Relaxed crystal structures

La3BiN (Pm-3m), relaxed in r2SCAN:
{"group": "Pm-3m", "cell": {"a": 5.116}, "sites": [["La", "3c", 0, 0.5, 0.5], ["Bi", "1a", 0, 0, 0], ["N", "1b", 0.5, 0.5, 0.5]]}

La3TlH (Pm-3m), relaxed in r2SCAN:
{"group": "Pm-3m", "cell": {"a": 5.133}, "sites": [["La", "3c", 0, 0.5, 0.5], ["Tl", "1a", 0, 0, 0], ["H", "1b", 0.5, 0.5, 0.5]]}

La3Bi (Pm-3m), relaxed in r2SCAN:
{"group": "Pm-3m", "cell": {"a": 5.068}, "sites": [["La", "3c", 0, 0.5, 0.5], ["Bi", "1a", 0, 0, 0]]}

La3TlC (Pm-3m), relaxed in r2SCANh:
{"group": "Pm-3m", "cell": {"a": 5.254}, "sites": [["La", "3c", 0, 0.5, 0.5], ["Tl", "1a", 0, 0, 0], ["C", "1b", 0.5, 0.5, 0.5]]}

La3Pb (Pm-3m), relaxed in r2SCAN:
{"group": "Pm-3m", "cell": {"a": 5.086}, "sites": [["La", "3c", 0, 0.5, 0.5], ["Pb", "1a", 0, 0, 0]]}

La3Ga (Pm-3m), relaxed in r2SCANh:
{"group": "Pm-3m", "cell": {"a": 4.952}, "sites": [["La", "3c", 0, 0.5, 0.5], ["Ga", "1a", 0, 0, 0]]}

La3Zn (Pm-3m), relaxed in r2SCANh:
{"group": "Pm-3m", "cell": {"a": 4.973}, "sites": [["La", "3c", 0, 0.5, 0.5], ["Zn", "1a", 0, 0, 0]]}

La3Ge (Pm-3m), relaxed in r2SCAN:
{"group": "Pm-3m", "cell": {"a": 4.888}, "sites": [["La", "3c", 0, 0.5, 0.5], ["Ge", "1a", 0, 0, 0]]}
